Relaxed point defects in BaSrAlNbO6 (F-43m)

Each is one defect in a periodic cell, named by the atoms that it adds and removes. Nearby atoms may have rearranged, and its site needn't be the most stable one. Unless it was free, the lattice is the bulk crystal's, which may come from another functional.

One interstitial F atom (Al6Ba6FNb6O36Sr6, charge +1), loosely relaxed in r2SCAN:
61
Lattice="3.9431 7.8863 3.9431 -7.8863 3.9431 3.9431 -3.9431 -3.9431 7.8863" pbc="T T T"
Sr -2.086 1.946 2.078
O -0.057 1.982 3.945
O -1.986 3.896 3.929
O -2.065 -0.031 3.983
O -4.009 1.922 3.97
Al -0.051 3.915 3.952
O -6.032 3.974 3.971
Nb -4.014 3.962 3.969
O -0.07 5.826 3.965
O -4.06 0.015 5.909
Sr -5.997 1.976 5.878
Ba -2.01 1.965 5.893
O -7.945 3.883 5.891
O -0.061 3.906 5.889
Sr -1.988 5.889 5.929
Ba 1.924 5.852 5.939
O -3.928 7.838 5.905
O -3.979 3.924 5.979
Ba -5.955 5.856 6.024
O -0.01 7.86 5.975
O -2.444 -0.996 7.727
O -6.017 -0.034 7.917
Nb -4.112 0.115 7.894
O -7.926 1.889 7.896
O -4.029 2.02 7.89
Nb -7.929 3.909 7.911
O -5.925 3.908 7.911
Al -3.991 3.934 7.913
O -2.058 3.891 7.913
Nb -0.062 3.893 7.893
O -3.982 5.83 7.924
O -0.029 5.913 7.909
Nb -3.965 7.833 7.896
O -1.961 7.827 7.9
O -5.991 7.864 7.895
Al -0.051 7.856 7.911
O -3.948 9.839 7.906
Al -4.001 11.693 7.91
F -4.356 -2.186 8.041
O -1.799 0.282 7.964
Sr -9.839 1.825 9.642
O -7.949 -0.018 9.829
O -3.987 3.904 9.833
Ba -2.02 5.864 9.849
O -3.961 -0.024 9.872
Ba -5.977 1.965 9.906
Sr -2.011 1.964 9.941
O -7.906 3.918 9.922
O -0.019 3.947 9.936
Sr -5.95 5.893 9.881
O -3.959 7.843 9.915
O -1.972 3.788 11.809
O -5.959 3.94 11.845
Nb -3.954 3.905 11.849
O -5.911 7.815 11.816
Al -3.996 7.831 11.827
O -7.871 2.009 11.878
Al -7.797 3.934 11.858
O -7.885 5.853 11.872
O -3.933 5.909 11.855
Ba -5.93 5.881 13.831

One interstitial F atom (Al6Ba6FNb6O36Sr6, charge +3), loosely relaxed in r2SCAN:
61
Lattice="3.9431 7.8863 3.9431 -7.8863 3.9431 3.9431 -3.9431 -3.9431 7.8863" pbc="T T T"
Sr -1.962 2.002 1.972
F -5.942 4.246 3.835
Al -3.911 0.035 3.946
O -1.987 0.054 3.934
O -3.974 2.004 3.943
O 0.024 2.044 3.946
Nb -3.752 3.977 3.949
O -1.865 3.961 3.947
Al 0.087 3.969 3.947
O 0.047 5.893 3.965
O -3.927 0.046 5.874
Ba -1.919 1.975 5.928
O -3.957 3.952 5.913
O 0.031 3.962 5.883
O -7.878 4.085 5.86
Ba -5.893 5.944 5.909
Sr -1.84 5.934 5.909
Ba 2.01 5.925 5.911
O -3.878 7.803 5.87
Sr -5.783 1.913 6.042
O 0.028 7.921 5.964
O -4.337 9.611 7.439
Al -4.024 -3.685 7.869
O -3.957 -1.917 7.898
Al -7.857 0.028 7.902
Nb -3.907 0.048 7.902
O -1.905 0.024 7.887
O -5.934 0.061 7.895
O -7.871 1.969 7.869
O -3.924 2.057 7.868
Al -3.927 3.925 7.875
Nb -7.85 3.967 7.898
O -5.858 3.955 7.881
O -1.981 3.961 7.872
Nb 0.038 3.969 7.9
O -3.912 5.781 7.871
O 0.03 5.987 7.881
Nb -3.878 7.651 7.943
O -5.915 7.78 7.946
O -1.927 7.899 7.888
O -3.472 10.35 8.186
Sr -2.087 2.06 9.714
O -7.876 0.06 9.842
Sr -9.82 2.063 9.8
O -3.918 3.961 9.823
O -3.893 0.054 9.909
Ba -5.874 2.015 9.859
O -7.855 3.964 9.901
O 0.037 4.004 9.927
Sr -5.94 5.9 9.924
Ba -1.925 5.924 9.88
O -3.89 7.922 9.878
Al -7.858 3.967 11.838
O -5.917 3.987 11.832
Nb -3.924 3.973 11.835
O -1.901 3.973 11.835
O -3.902 5.992 11.839
O -5.841 7.905 11.832
O -7.817 2.047 11.853
O -7.858 5.892 11.861
Ba -5.88 5.939 13.799

One interstitial F atom (Al6Ba6FNb6O36Sr6, atomic moments summing to 0.9 μB), loosely relaxed in r2SCAN:
61
Lattice="3.9431 7.8863 3.9431 -7.8863 3.9431 3.9431 -3.9431 -3.9431 7.8863" pbc="T T T"
Sr -1.881 2.078 2.332
Al -3.929 0.019 3.929
O -5.936 3.971 3.935
Nb -3.954 3.98 3.949
O -1.995 0.024 3.963
O -3.928 1.953 3.963
O 0.037 2.033 3.966
O -1.917 3.98 3.992
Al 0.025 3.991 3.964
O -0.052 5.902 3.964
O -3.941 0.018 5.856
Sr -5.892 1.965 5.902
Ba -1.96 1.978 5.945
O -7.919 3.99 5.857
O -3.94 3.963 5.948
O 0.039 3.953 5.871
Ba -5.919 5.935 5.903
Sr -1.94 5.949 5.885
Ba 1.982 5.921 5.927
O -3.953 7.909 5.855
O 0.065 7.947 5.93
O -3.901 -2.012 7.828
O -5.965 0.049 7.82
O 0 5.984 7.848
O -1.907 7.882 7.841
Nb -3.981 -0.028 7.869
O -1.93 0.012 7.868
O -7.865 1.956 7.877
O -3.933 2.02 7.881
Nb -7.861 3.932 7.884
O -5.862 3.951 7.867
Al -3.928 3.954 7.871
O -2 3.951 7.86
Nb 0.03 3.955 7.881
O -3.95 5.89 7.862
O -5.945 7.941 7.856
Nb -3.937 7.912 7.867
O -3.81 9.889 7.924
Ba -1.941 5.939 9.72
O -7.84 -0.024 9.804
Sr -1.994 1.927 9.755
O -3.929 3.978 9.808
Sr -5.949 5.916 9.769
O -3.954 0.002 9.898
Sr -9.868 1.997 9.854
Ba -5.89 1.979 9.861
O -7.856 3.954 9.891
O 0.035 3.958 9.88
O -3.933 7.911 9.875
O -1.858 3.456 11.66
O -4.443 6.028 11.675
O -7.898 2.028 11.809
Al -7.871 3.955 11.818
Nb -3.91 3.98 11.816
O -7.844 5.887 11.806
Al -3.971 7.911 11.811
O -5.934 3.876 11.855
O -5.882 8.022 11.875
F -2.459 5.437 12.083
Ba -5.915 5.918 13.817
Al -7.868 7.86 15.75

One interstitial F atom (Al6Ba6FNb6O36Sr6, charge +2, atomic moments summing to 0.9 μB), loosely relaxed in r2SCAN:
61
Lattice="3.9431 7.8863 3.9431 -7.8863 3.9431 3.9431 -3.9431 -3.9431 7.8863" pbc="T T T"
Sr -2.087 1.919 2.081
O -0.056 1.979 3.94
O -1.981 3.89 3.938
O -0.049 5.822 3.947
O -2.067 -0.039 3.985
O -4.011 1.912 3.985
Nb -4.004 3.949 3.972
Al -0.056 3.91 3.963
O -6.032 3.976 3.957
O -4.071 -0.028 5.915
Sr -6.02 2.015 5.864
Ba -2.01 1.951 5.894
O -7.932 3.884 5.892
O -0.056 3.901 5.884
Sr -1.981 5.861 5.928
Ba 1.911 5.862 5.941
O -3.914 7.842 5.893
O -3.991 3.918 5.977
Ba -5.966 5.848 5.993
O -0.02 7.857 5.978
O -2.402 -0.837 7.646
O -6.056 -0.045 7.909
Nb -4.197 0.14 7.922
O -7.924 1.888 7.896
O -4.045 2.012 7.874
Nb -7.934 3.911 7.91
O -5.925 3.917 7.915
Al -3.999 3.946 7.908
O -2.065 3.871 7.903
Nb -0.066 3.886 7.89
O -3.984 5.836 7.911
O -0.039 5.906 7.906
Nb -3.997 7.831 7.929
O -1.966 7.832 7.901
Al -0.046 7.844 7.898
O -5.992 7.857 7.875
O -3.96 9.837 7.904
Al -3.999 11.7 7.908
F -4.278 -2.163 8.02
O -1.712 0.28 8.093
Sr -9.834 1.789 9.641
O -7.94 -0.033 9.833
O -3.977 3.893 9.83
O -3.969 -0.034 9.855
Ba -5.994 1.975 9.927
O -7.92 3.916 9.933
O -0.034 3.929 9.929
Ba -2.024 5.843 9.85
Sr -5.959 5.884 9.881
O -3.972 7.842 9.913
Sr -2.018 2.016 9.982
O -1.961 3.829 11.834
Al -7.738 3.927 11.845
O -5.937 3.922 11.849
O -3.95 5.908 11.847
O -5.913 7.824 11.818
Al -4.024 7.826 11.837
O -7.881 2.004 11.878
Nb -3.944 3.907 11.853
O -7.85 5.849 11.851
Ba -5.927 5.887 13.832

One interstitial F atom (Al13Ba13FNb13O78Sr13, charge -1), relaxed in r2SCAN:
131
Lattice="-3.9431 -11.8294 0 0 -3.9431 -11.8294 11.8294 0 -3.9431" pbc="T T T"
Sr 5.964 -5.863 -13.866
O 3.983 -11.884 -13.827
Ba 5.914 -9.865 -13.799
O 7.892 -7.898 -13.833
Ba 9.851 -5.911 -13.807
O 7.936 -3.892 -13.753
O 7.853 -11.857 -13.734
Sr 5.999 -13.715 -13.335
O -0.004 -13.757 -11.817
O 3.943 -13.831 -11.765
O -1.938 -11.812 -11.798
Al -0.02 -11.828 -11.823
O 1.927 -11.821 -11.829
Nb 3.912 -11.803 -11.802
Al 7.916 -11.801 -11.784
O -0.001 -9.906 -11.822
O 7.905 -9.895 -11.82
O 3.944 -9.819 -11.834
Nb 0.008 -7.879 -11.818
O 2.032 -7.934 -11.84
Al 3.95 -7.883 -11.833
O 5.878 -7.9 -11.816
Nb 7.886 -7.879 -11.83
O 9.899 -7.874 -11.808
O 3.939 -5.956 -11.818
O 0.16 -5.912 -11.758
O 7.885 -5.864 -11.835
O 1.943 -3.948 -11.8
Nb 3.939 -3.942 -11.827
O 5.963 -3.939 -11.836
Al 7.885 -3.94 -11.814
O 9.828 -3.945 -11.766
O 7.933 -13.762 -11.749
O 5.962 -11.786 -11.744
Ba -1.988 -13.804 -9.863
O 0.005 -11.84 -9.895
O 7.915 -11.815 -9.882
Sr -1.985 -9.864 -9.878
O 3.938 -7.888 -9.903
Sr 1.988 -5.924 -9.872
Ba 5.91 -5.918 -9.864
O -0.055 -3.904 -9.888
O 7.87 -3.949 -9.888
Sr 1.965 -13.808 -9.848
Ba 5.918 -13.793 -9.802
O 3.926 -11.816 -9.799
Ba 1.959 -9.852 -9.849
Sr 5.924 -9.855 -9.849
O -0.01 -7.907 -9.805
O 7.888 -7.878 -9.812
Sr 9.852 -5.914 -9.833
O 3.959 -3.931 -9.81
O -0.014 -13.845 -7.878
O -2.009 -11.821 -7.887
Nb -0.005 -11.839 -7.888
O 2.007 -11.829 -7.885
Al 3.941 -11.822 -7.87
O 5.884 -11.825 -7.888
Nb 7.911 -11.829 -7.871
O 3.941 -9.89 -7.887
O -0.013 -9.82 -7.891
O 7.893 -9.811 -7.881
Al -0.008 -7.892 -7.884
O 1.923 -7.88 -7.897
Nb 3.936 -7.876 -7.881
O 5.954 -7.881 -7.892
Al 7.889 -7.878 -7.883
O 0.01 -5.959 -7.887
O 7.877 -5.951 -7.884
O 3.939 -5.866 -7.903
Nb 0.024 -3.973 -7.862
O 2.017 -3.959 -7.899
Al 3.948 -3.942 -7.881
O 5.867 -3.941 -7.88
Nb 7.868 -3.949 -7.883
O 9.884 -3.937 -7.893
O 7.878 -1.927 -7.888
O 3.95 -11.818 -5.958
Sr 1.914 -9.895 -5.964
Ba 5.929 -9.842 -5.975
O 0.008 -7.878 -5.951
O 7.89 -7.868 -5.959
O 3.935 -3.948 -5.953
Sr 9.814 -2.026 -5.958
O 0.009 -11.829 -5.873
O 7.95 -11.833 -5.883
Ba -1.957 -9.849 -5.9
O 3.935 -7.833 -5.888
Ba 1.975 -5.916 -5.899
Sr 5.915 -5.916 -5.888
Ba 9.842 -5.913 -5.892
O 0.013 -3.955 -5.862
O 7.883 -3.94 -5.872
Sr 1.985 -1.97 -5.895
Ba 5.94 -1.946 -5.876
O 3.434 -9.765 -4.152
O 9.952 -0.499 -4.154
O 7.961 -9.9 -4.014
O 5.865 -7.809 -4.012
Al 11.804 -0.038 -3.952
O 1.941 -11.91 -3.891
O -1.911 -11.825 -3.949
Al 0.04 -11.832 -3.935
Nb 4.053 -11.716 -3.938
O 0.026 -9.887 -3.946
O -2.025 -7.88 -3.942
Nb 0 -7.872 -3.927
Al 3.901 -7.913 -3.949
Nb 7.849 -7.914 -3.94
O 1.967 -7.727 -3.866
O 3.932 -5.954 -3.919
O -0.058 -5.856 -3.944
O 7.907 -5.87 -3.919
O 1.919 -3.961 -3.925
Nb 3.945 -3.953 -3.936
O 5.946 -3.972 -3.947
Al -0.007 -3.948 -3.932
Al 7.883 -3.911 -3.933
O 9.825 -3.911 -3.944
O 0.014 -2.015 -3.948
O 7.805 -2.005 -3.895
O 3.919 -1.941 -3.946
F 5.502 -10.263 -3.544
O -0.018 -11.821 -2.003
Ba 1.969 -9.86 -1.975
Sr -1.972 -9.847 -1.953
Sr 1.954 -5.896 -1.973
O -0.005 -3.935 -2.004
Ba 1.988 -1.981 -1.968
O -0.035 -7.892 -1.916
O 3.954 -3.94 -1.926
